Relaxed structures: Fd-3m LuIr2(110) on P-6m2 TaN(10-10)

2 cells of LuIr2(110) on 9 of TaN(10-10), with [1-12] along [1-210]; the film is strained by +0.7% and −3.4% in the plane and +1.6% along its normal. The learned potential PET-MAD placed the film on the substrate, for up to three pairs of terminations. DFT then relaxed up to 6 Å on each side of the interface, with the rest of the substrate held and the rest of the film rigid, and the same atoms of each slab alone.

The interface (40 Ir, 20 Lu, 45 N and 45 Ta atoms), relaxed in r2SCAN+rVV10:
150
Lattice="0 8.7915 0 -8.6423 -2.9305 0 0 0 38.4" pbc="T T F"
Ta -5.761 0.002 6.869
Ta -2.88 0.002 6.869
Ta 0.001 0.002 6.869
Ta -5.761 2.932 6.869
Ta -2.88 2.932 6.869
Ta 0.001 2.932 6.869
Ta -5.761 5.863 6.869
Ta -2.88 5.863 6.869
Ta 0.001 5.863 6.869
N -7.203 -1.464 7.704
N -4.323 -1.464 7.704
N -7.203 1.467 7.704
N -4.323 1.467 7.704
N -1.442 1.467 7.704
N -7.203 4.397 7.704
N -4.323 4.397 7.704
N -1.442 4.397 7.704
N -1.442 7.328 7.704
Ta -8.64 -1.465 9.387
Ta -5.76 -1.465 9.387
Ta -8.64 1.466 9.387
Ta -5.76 1.466 9.387
Ta -2.879 1.465 9.387
Ta -8.64 4.396 9.387
Ta -5.76 4.396 9.387
Ta -2.879 4.396 9.387
Ta -2.879 7.326 9.387
N -7.205 -0.001 10.238
N -4.324 -0.001 10.238
N -1.443 -0.001 10.238
N -7.205 2.929 10.238
N -4.324 2.929 10.238
N -1.443 2.929 10.238
N -7.205 5.86 10.238
N -4.324 5.86 10.238
N -1.443 5.86 10.238
Ta -5.761 0 11.921
Ta -2.881 0 11.921
Ta 0 0 11.921
Ta -5.761 2.931 11.921
Ta -2.881 2.93 11.921
Ta 0 2.93 11.921
Ta -5.761 5.861 11.921
Ta -2.881 5.861 11.921
Ta 0 5.861 11.921
N -7.202 -1.465 12.767
N -4.321 -1.465 12.767
N -7.202 1.465 12.767
N -4.321 1.465 12.767
N -1.44 1.465 12.767
N -7.202 4.396 12.767
N -4.321 4.396 12.767
N -1.44 4.396 12.767
N -1.44 7.326 12.767
Ta -5.764 -1.465 14.452
Ta -5.766 1.468 14.454
Ta -2.878 1.464 14.452
Ta 0 1.465 14.469
Ta -8.64 4.39 14.48
Ta -5.762 4.394 14.465
Ta -2.88 4.397 14.465
Ta -0.003 4.401 14.48
Ta -2.876 7.323 14.454
N -7.223 -0.001 15.302
N -4.322 0 15.272
N -1.42 0.001 15.302
N -7.201 2.929 15.321
N -4.325 2.934 15.312
N -1.436 2.93 15.311
N -7.207 5.861 15.311
N -4.319 5.857 15.312
N -1.442 5.862 15.321
Ta -5.756 0.004 16.981
Ta -2.888 -0.003 16.98
Ta -5.755 2.905 17.011
Ta -2.889 2.925 16.988
Ta -0.011 2.94 17.034
Ta -8.633 5.851 17.033
Ta -5.755 5.866 16.988
Ta -2.888 5.886 17.012
Ta -0.001 5.861 17.114
N -4.343 -1.421 17.639
N -4.3 1.421 17.641
N -7.208 -1.484 17.723
N -7.177 1.452 17.674
N -1.436 1.483 17.724
N -7.129 4.42 17.724
N -1.515 4.371 17.725
N -1.467 7.34 17.676
N -4.322 4.395 17.899
Ir -4.324 0.001 19.401
Ir -6.541 1.461 19.686
Ir -2.123 7.319 19.686
Lu -6.016 4.282 19.803
Lu -2.647 4.506 19.8
Lu -6.947 -1.349 19.91
Lu -1.711 1.347 19.909
Ir -0.009 5.859 19.933
Ir -4.44 2.033 21.043
Ir -4.227 6.755 21.042
Ir -8.589 0.747 21.075
Ir -0.073 8.04 21.072
Ir -4.332 4.394 22.231
Ir -2.181 2.928 22.278
Ir -6.484 5.858 22.28
Ir -0.011 1.463 22.436
Lu -5.915 -0.009 22.482
Lu -2.748 0.004 22.481
Lu -7.016 2.925 22.457
Lu -1.65 5.861 22.456
Ir -4.329 2.262 23.7
Ir -0.036 3.685 23.682
Ir -8.632 5.101 23.68
Ir -4.337 6.525 23.7
Lu -7.037 -1.458 25.041
Ir -4.331 -0.002 25.043
Ir -6.494 1.46 25.042
Lu -1.626 1.452 25.041
Lu -5.947 4.383 25.041
Lu -2.716 4.403 25.041
Ir -0.009 5.859 25.043
Ir -2.173 7.321 25.042
Ir -4.332 2.195 26.375
Ir -0.014 3.66 26.375
Ir -4.335 6.591 26.375
Ir -0.01 8.056 26.375
Lu -5.956 -0.021 27.731
Lu -2.709 0.012 27.73
Lu -7.03 2.943 27.73
Ir -2.17 2.926 27.694
Lu -1.635 5.84 27.731
Ir -6.491 5.856 27.694
Ir -0.009 1.463 27.78
Ir -4.33 4.393 27.78
Ir -8.628 0.792 28.99
Ir -4.354 2.129 28.987
Ir -4.307 6.653 28.99
Ir -0.033 7.99 28.987
Ir -6.486 1.456 30.296
Ir -2.165 7.317 30.296
Lu -6.979 -1.407 30.522
Lu -1.673 1.391 30.525
Lu -5.994 4.322 30.525
Lu -2.658 4.455 30.522
Ir -4.327 -0.004 30.554
Ir -0.005 5.857 30.554
Ir -4.176 2.385 31.54
Ir -0.141 3.463 31.541
Ir -8.497 5.316 31.54
Ir -4.462 6.393 31.541

The strained slab of Fd-3m LuIr2(110) alone (40 Ir and 20 Lu atoms), relaxed in r2SCAN+rVV10:
60
Lattice="0 8.7915 0 -8.6423 -2.9305 0 0 0 25.6" pbc="T T F"
Ir -4.339 -0.007 6.874
Ir -0.018 5.854 6.874
Lu -6.979 -1.366 7.048
Lu -1.703 1.352 7.047
Lu -6.025 4.282 7.047
Lu -2.658 4.495 7.048
Ir -6.501 1.456 7.074
Ir -2.18 7.317 7.074
Ir -4.286 2.176 8.111
Ir -0.075 3.672 8.112
Ir -8.607 5.107 8.111
Ir -4.396 6.603 8.112
Ir -0.026 1.459 9.452
Ir -4.347 4.389 9.451
Lu -5.942 0.004 9.582
Lu -2.744 -0.016 9.581
Lu -7.065 2.915 9.581
Ir -2.183 2.928 9.582
Ir -6.504 5.858 9.582
Lu -1.621 5.865 9.582
Ir -8.619 0.758 10.768
Ir -4.385 2.16 10.768
Ir -4.298 6.618 10.768
Ir -0.064 8.021 10.768
Lu -7.046 -1.462 12.166
Ir -4.339 -0.006 12.168
Lu -1.634 1.448 12.166
Ir -6.502 1.456 12.166
Lu -5.955 4.379 12.166
Lu -2.725 4.399 12.166
Ir -0.018 5.855 12.168
Ir -2.181 7.317 12.166
Ir -4.34 2.191 13.5
Ir -0.022 3.656 13.499
Ir -4.343 6.587 13.499
Ir -0.019 8.052 13.5
Ir -2.179 2.922 14.818
Ir -6.5 5.852 14.818
Lu -5.965 -0.025 14.855
Lu -2.717 0.008 14.855
Ir -0.018 1.459 14.904
Lu -7.039 2.939 14.855
Ir -4.339 4.389 14.904
Lu -1.643 5.836 14.855
Ir -8.637 0.788 16.114
Ir -4.362 2.126 16.111
Ir -4.316 6.649 16.114
Ir -0.041 7.987 16.111
Ir -6.495 1.452 17.42
Ir -2.173 7.313 17.42
Lu -6.987 -1.41 17.646
Lu -1.681 1.387 17.649
Lu -6.003 4.318 17.649
Lu -2.666 4.451 17.646
Ir -4.335 -0.008 17.678
Ir -0.014 5.853 17.678
Ir -4.184 2.381 18.664
Ir -0.15 3.459 18.665
Ir -8.505 5.312 18.664
Ir -4.471 6.389 18.665

The interface (40 Ir, 20 Lu, 45 N and 45 Ta atoms), relaxed in r2SCAN+rVV10:
150
Lattice="0 8.7915 0 -8.6423 -2.9305 0 0 0 38.4" pbc="T T F"
Ta -5.761 0.002 7.019
Ta -2.88 0.002 7.019
Ta 0.001 0.002 7.019
Ta -5.761 2.932 7.019
Ta -2.88 2.932 7.019
Ta 0.001 2.932 7.019
Ta -5.761 5.863 7.019
Ta -2.88 5.863 7.019
Ta 0.001 5.863 7.019
N -7.203 -1.464 7.854
N -4.323 -1.464 7.854
N -7.203 1.467 7.854
N -4.323 1.467 7.854
N -1.442 1.467 7.854
N -7.203 4.397 7.854
N -4.323 4.397 7.854
N -1.442 4.397 7.854
N -1.442 7.328 7.854
Ta -8.64 -1.465 9.538
Ta -5.76 -1.465 9.538
Ta -8.64 1.466 9.538
Ta -5.76 1.466 9.538
Ta -2.879 1.465 9.538
Ta -8.64 4.396 9.538
Ta -5.76 4.396 9.538
Ta -2.879 4.396 9.538
Ta -2.879 7.326 9.538
N -7.205 -0.001 10.388
N -4.324 -0.001 10.388
N -1.443 -0.001 10.388
N -7.205 2.929 10.388
N -4.324 2.929 10.388
N -1.443 2.929 10.388
N -7.205 5.86 10.388
N -4.324 5.86 10.388
N -1.443 5.86 10.388
Ta -5.761 0 12.071
Ta -2.881 0 12.071
Ta 0 0 12.071
Ta -5.761 2.931 12.071
Ta -2.881 2.93 12.071
Ta 0 2.93 12.071
Ta -5.761 5.861 12.071
Ta -2.881 5.861 12.071
Ta 0 5.861 12.071
N -7.202 -1.465 12.917
N -4.321 -1.465 12.917
N -7.202 1.465 12.917
N -4.321 1.465 12.917
N -1.44 1.465 12.917
N -7.202 4.396 12.917
N -4.321 4.396 12.917
N -1.44 4.396 12.917
N -1.44 7.326 12.917
Ta -5.761 -1.46 14.611
Ta -5.759 1.463 14.622
Ta -2.878 1.467 14.613
Ta 0 1.472 14.612
Ta -8.639 4.388 14.619
Ta -5.76 4.392 14.614
Ta -2.881 4.4 14.611
Ta -0.001 4.401 14.627
Ta -2.878 7.326 14.61
N -1.435 -0.001 15.449
N -4.328 5.871 15.446
N -7.204 0.008 15.451
N -4.31 0.003 15.463
N -7.202 2.921 15.469
N -4.309 2.92 15.463
N -1.455 2.943 15.466
N -7.199 5.866 15.452
N -1.439 5.866 15.467
Ta -8.64 -2.915 17.141
Ta -8.637 0.007 17.184
Ta -5.755 -0.001 17.182
Ta -2.867 -0.02 17.162
Ta -8.638 2.927 17.227
Ta -5.752 2.946 17.18
Ta -2.89 2.942 17.183
Ta -5.736 5.862 17.161
Ta -2.88 5.871 17.165
N -7.194 4.396 17.748
N -7.207 -1.437 17.778
N -1.45 1.458 17.792
N -4.331 4.403 17.765
N -7.197 1.401 17.914
N -1.469 4.426 17.887
N -4.323 7.309 17.903
N -1.377 7.372 17.903
N -4.299 1.473 17.991
Ir -7.052 -0.43 19.617
Ir -2.494 1.168 19.577
Ir -6.963 3.938 19.677
Ir -2.34 5.044 19.693
Lu -4.309 -1.454 20.148
Lu -5.204 1.765 20.23
Lu -1.021 7.569 20.277
Lu -8.48 1.692 20.849
Ir -6.898 6.167 20.886
Ir -4.76 4.634 21.036
Ir -0.513 1.6 21.119
Ir -2.699 3.105 21.271
Ir -2.869 0.734 22.084
Ir -6.84 -0.351 22.167
Ir -2.552 5.479 22.231
Ir -6.944 3.921 22.313
Lu -8.596 -2.757 23.435
Lu -5.293 6.188 23.384
Lu -4.34 3.111 23.511
Ir -4.832 0.249 23.647
Ir -7.023 1.692 23.643
Lu -1.029 3.18 23.572
Ir -0.479 6.112 23.571
Ir -2.615 7.581 23.636
Ir -6.975 -0.49 24.953
Ir -2.661 0.952 24.953
Ir -6.958 3.896 24.952
Ir -2.658 5.398 24.953
Lu -4.266 -1.239 26.229
Lu -8.588 1.691 26.229
Lu -5.357 1.711 26.228
Ir -0.492 1.699 26.229
Ir -2.65 3.167 26.23
Ir -4.813 4.63 26.229
Ir -6.971 6.098 26.23
Lu -1.036 7.572 26.228
Ir -6.978 -0.49 27.567
Ir -2.643 0.962 27.571
Ir -6.965 3.893 27.571
Ir -2.657 5.371 27.567
Lu -8.571 -2.69 28.803
Ir -4.813 0.236 28.82
Lu -4.25 3.171 28.803
Lu -1.05 3.157 28.802
Lu -5.371 6.087 28.802
Ir -0.491 6.097 28.82
Ir -6.973 1.702 28.892
Ir -2.652 7.563 28.892
Ir -6.9 -0.488 30.296
Ir -2.724 0.955 30.302
Ir -7.045 3.886 30.302
Ir -2.579 5.373 30.296
Ir -0.487 1.69 31.286
Ir -4.809 4.62 31.286
Lu -4.325 -1.341 31.352
Lu -5.298 1.805 31.357
Lu -0.004 4.52 31.352
Lu -0.976 7.666 31.357
Ir -2.645 3.164 31.453
Ir -6.966 6.094 31.453

The strained slab of Fd-3m LuIr2(110) alone (40 Ir and 20 Lu atoms), relaxed in r2SCAN+rVV10:
60
Lattice="0 8.7915 0 -8.6423 -2.9305 0 0 0 25.6" pbc="T T F"
Ir -6.679 0.02 6.959
Ir -2.596 1.05 6.96
Ir -6.917 3.98 6.96
Ir -2.358 5.881 6.959
Ir -2.477 3.466 7.883
Ir -6.798 6.396 7.883
Lu -4.145 -0.987 7.989
Lu -8.466 1.944 7.99
Lu -5.13 2.056 7.991
Lu -0.809 7.917 7.99
Ir -0.317 2 8.182
Ir -4.638 4.93 8.182
Ir -6.829 -0.284 9.521
Ir -2.447 1.355 9.522
Ir -6.768 4.286 9.522
Ir -2.507 5.577 9.521
Lu -8.415 -2.405 10.731
Ir -6.8 2.001 10.673
Lu -4.094 3.456 10.731
Lu -0.861 3.476 10.73
Lu -5.182 6.407 10.73
Ir -2.478 7.862 10.673
Ir -4.638 0.537 10.761
Ir -0.317 6.397 10.761
Ir -6.787 -0.176 12.133
Ir -2.49 1.245 12.136
Ir -6.811 4.176 12.136
Ir -2.466 5.685 12.133
Lu -4.091 -0.941 13.428
Lu -8.412 1.99 13.428
Lu -5.181 2.01 13.428
Ir -0.317 1.998 13.428
Ir -2.475 3.466 13.43
Ir -4.638 4.928 13.428
Ir -6.796 6.397 13.43
Lu -0.86 7.871 13.428
Ir -6.803 -0.192 14.767
Ir -2.468 1.261 14.771
Ir -6.789 4.191 14.771
Ir -2.482 5.669 14.767
Lu -8.395 -2.392 16.003
Ir -4.637 0.535 16.02
Lu -4.074 3.469 16.003
Lu -0.874 3.455 16.002
Lu -5.195 6.386 16.002
Ir -0.316 6.396 16.02
Ir -6.798 2.001 16.092
Ir -2.476 7.862 16.092
Ir -6.724 -0.189 17.495
Ir -2.549 1.254 17.501
Ir -6.87 4.185 17.501
Ir -2.403 5.672 17.495
Ir -0.312 1.988 18.485
Ir -4.633 4.919 18.485
Lu -4.15 -1.042 18.552
Lu -8.471 1.888 18.552
Lu -5.122 2.104 18.556
Lu -0.801 7.965 18.556
Ir -2.469 3.462 18.652
Ir -6.79 6.393 18.652

The interface (40 Ir, 20 Lu, 45 N and 45 Ta atoms), relaxed in r2SCAN+rVV10:
150
Lattice="0 8.7915 0 -8.6423 -2.9305 0 0 0 38.4" pbc="T T F"
Ta -5.761 0.002 6.642
Ta -2.88 0.002 6.642
Ta 0.001 0.002 6.642
Ta -5.761 2.932 6.642
Ta -2.88 2.932 6.642
Ta 0.001 2.932 6.642
Ta -5.761 5.863 6.642
Ta -2.88 5.863 6.642
Ta 0.001 5.863 6.642
N -7.203 -1.464 7.477
N -4.323 -1.464 7.477
N -7.203 1.467 7.477
N -4.323 1.467 7.477
N -1.442 1.467 7.477
N -7.203 4.397 7.477
N -4.323 4.397 7.477
N -1.442 4.397 7.477
N -1.442 7.328 7.477
Ta -8.64 -1.465 9.16
Ta -5.76 -1.465 9.16
Ta -8.64 1.466 9.16
Ta -5.76 1.466 9.16
Ta -2.879 1.465 9.16
Ta -8.64 4.396 9.16
Ta -5.76 4.396 9.16
Ta -2.879 4.396 9.16
Ta -2.879 7.326 9.16
N -7.205 -0.001 10.011
N -4.324 -0.001 10.011
N -1.443 -0.001 10.011
N -7.205 2.929 10.011
N -4.324 2.929 10.011
N -1.443 2.929 10.011
N -7.205 5.86 10.011
N -4.324 5.86 10.011
N -1.443 5.86 10.011
Ta -5.761 0 11.694
Ta -2.881 0 11.694
Ta 0 0 11.694
Ta -5.761 2.931 11.694
Ta -2.881 2.93 11.694
Ta 0 2.93 11.694
Ta -5.761 5.861 11.694
Ta -2.881 5.861 11.694
Ta 0 5.861 11.694
N -7.202 -1.465 12.54
N -4.321 -1.465 12.54
N -7.202 1.465 12.54
N -4.321 1.465 12.54
N -1.44 1.465 12.54
N -7.202 4.396 12.54
N -4.321 4.396 12.54
N -1.44 4.396 12.54
N -1.44 7.326 12.54
Ta -8.639 -1.461 14.237
Ta -5.76 -1.463 14.233
Ta -5.759 1.479 14.239
Ta -2.881 1.471 14.243
Ta -8.639 4.403 14.235
Ta -5.761 4.391 14.243
Ta -2.885 4.397 14.234
Ta 0 4.402 14.228
Ta -2.881 7.335 14.239
N -7.197 0.014 15.068
N -4.311 0.006 15.093
N -1.436 0.011 15.094
N -7.192 2.931 15.091
N -4.327 2.924 15.092
N -1.444 2.926 15.074
N -7.193 5.854 15.088
N -4.331 5.868 15.08
N -1.443 5.876 15.053
Ta -8.637 -0.009 16.771
Ta -5.756 0.029 16.766
Ta -2.858 0.002 16.807
Ta -5.77 2.937 16.844
Ta -2.909 2.925 16.819
Ta -5.751 5.839 16.805
Ta -2.878 5.847 16.768
Ta -8.637 5.858 16.802
Ta -0.009 5.851 16.765
N -1.445 4.402 17.288
N -7.17 -1.441 17.379
N -4.325 4.396 17.422
N -4.32 1.455 17.548
N -1.432 1.511 17.497
N -7.266 4.383 17.543
N -1.419 7.369 17.511
N -7.222 1.444 17.564
N -4.275 7.332 17.553
Ir -5.927 -1.343 19.069
Ir -1.435 4.828 19.182
Ir -1.535 2.078 19.519
Lu -8.397 4.111 19.62
Lu -4.256 1.043 19.789
Lu -7.544 0.856 19.912
Lu -3.237 6.733 19.887
Ir -5.748 5.122 20.227
Ir -3.627 3.677 20.286
Ir -8.024 -2.075 20.356
Ir -1.64 0.122 21.285
Ir -5.873 2.88 21.332
Ir -5.769 -1.548 21.58
Ir -1.428 3.977 21.574
Ir -1.472 6.522 22.357
Ir -5.775 0.699 22.657
Lu -3.149 2.081 22.725
Lu -7.455 5.009 22.673
Lu -4.136 5.099 22.715
Lu -8.443 -0.806 22.791
Ir -3.628 -0.814 22.824
Ir -7.979 2.116 22.76
Ir -1.439 -0.138 24.018
Ir -5.778 -1.508 24.112
Ir -5.834 2.87 24.067
Ir -1.523 4.458 24.075
Ir -7.968 -2.26 25.384
Lu -7.421 0.663 25.384
Lu -4.191 0.683 25.384
Ir -1.484 2.139 25.386
Lu -8.512 3.613 25.384
Ir -3.647 3.601 25.384
Ir -5.805 5.069 25.386
Lu -3.1 6.524 25.384
Ir -5.793 -1.503 26.668
Ir -1.483 -0.06 26.738
Ir -5.804 2.871 26.738
Ir -1.472 4.358 26.668
Lu -8.51 -0.793 28.027
Ir -3.635 -0.794 28.029
Ir -7.956 2.136 28.029
Lu -3.113 2.097 28.025
Lu -7.434 5.028 28.025
Lu -4.189 5.068 28.027
Ir -5.801 0.682 28.057
Ir -1.479 6.543 28.057
Ir -5.817 -1.582 29.248
Ir -1.496 4.279 29.248
Ir -1.537 -0.116 29.531
Ir -5.858 2.815 29.531
Ir -7.956 -2.25 30.523
Ir -3.635 3.611 30.523
Ir -1.468 2.147 30.599
Ir -5.789 5.078 30.599
Lu -4.152 0.75 30.721
Lu -8.474 3.681 30.721
Lu -7.495 0.57 30.795
Lu -3.174 6.431 30.795
Ir -5.656 -1.336 31.797
Ir -1.334 4.525 31.797

The strained slab of Fd-3m LuIr2(110) alone (40 Ir and 20 Lu atoms), relaxed in r2SCAN+rVV10:
60
Lattice="0 8.7915 0 -8.6423 -2.9305 0 0 0 25.92" pbc="T T F"
Ir -5.644 -1.054 6.522
Ir -1.322 4.807 6.522
Lu -7.517 0.782 7.578
Lu -3.196 6.643 7.578
Lu -4.172 0.954 7.706
Ir -1.49 2.376 7.663
Lu -8.493 3.885 7.706
Ir -5.811 5.307 7.663
Ir -7.975 -2.03 7.8
Ir -3.654 3.831 7.8
Ir -1.514 0.179 8.923
Ir -5.835 3.109 8.923
Ir -5.823 -1.371 9.071
Ir -1.501 4.49 9.071
Ir -5.852 0.889 10.232
Ir -1.531 6.75 10.231
Lu -8.522 -0.569 10.314
Ir -3.667 -0.583 10.345
Ir -7.988 2.347 10.345
Lu -3.114 2.338 10.318
Lu -7.435 5.269 10.318
Lu -4.201 5.292 10.314
Ir -5.84 -1.322 11.632
Ir -1.484 0.167 11.609
Ir -5.806 3.097 11.609
Ir -1.519 4.539 11.632
Ir -7.983 -2.043 12.973
Lu -7.436 0.879 12.973
Lu -4.205 0.899 12.973
Ir -1.498 2.355 12.975
Lu -8.526 3.83 12.973
Ir -3.661 3.818 12.973
Ir -5.819 5.286 12.975
Lu -3.114 6.74 12.973
Ir -5.807 -1.287 14.257
Ir -1.497 0.157 14.328
Ir -5.818 3.087 14.328
Ir -1.486 4.574 14.257
Lu -8.524 -0.577 15.616
Ir -3.649 -0.578 15.618
Ir -5.815 0.898 15.647
Lu -3.128 2.314 15.614
Ir -7.97 2.353 15.618
Lu -7.449 5.244 15.614
Lu -4.203 5.284 15.616
Ir -1.494 6.759 15.647
Ir -5.832 -1.366 16.837
Ir -1.51 4.495 16.837
Ir -1.551 0.101 17.12
Ir -5.872 3.031 17.12
Ir -7.97 -2.034 18.112
Ir -3.649 3.827 18.112
Ir -1.482 2.364 18.188
Ir -5.803 5.294 18.188
Lu -4.167 0.966 18.31
Lu -8.488 3.897 18.31
Lu -7.509 0.786 18.384
Lu -3.188 6.647 18.384
Ir -5.67 -1.12 19.386
Ir -1.349 4.741 19.386
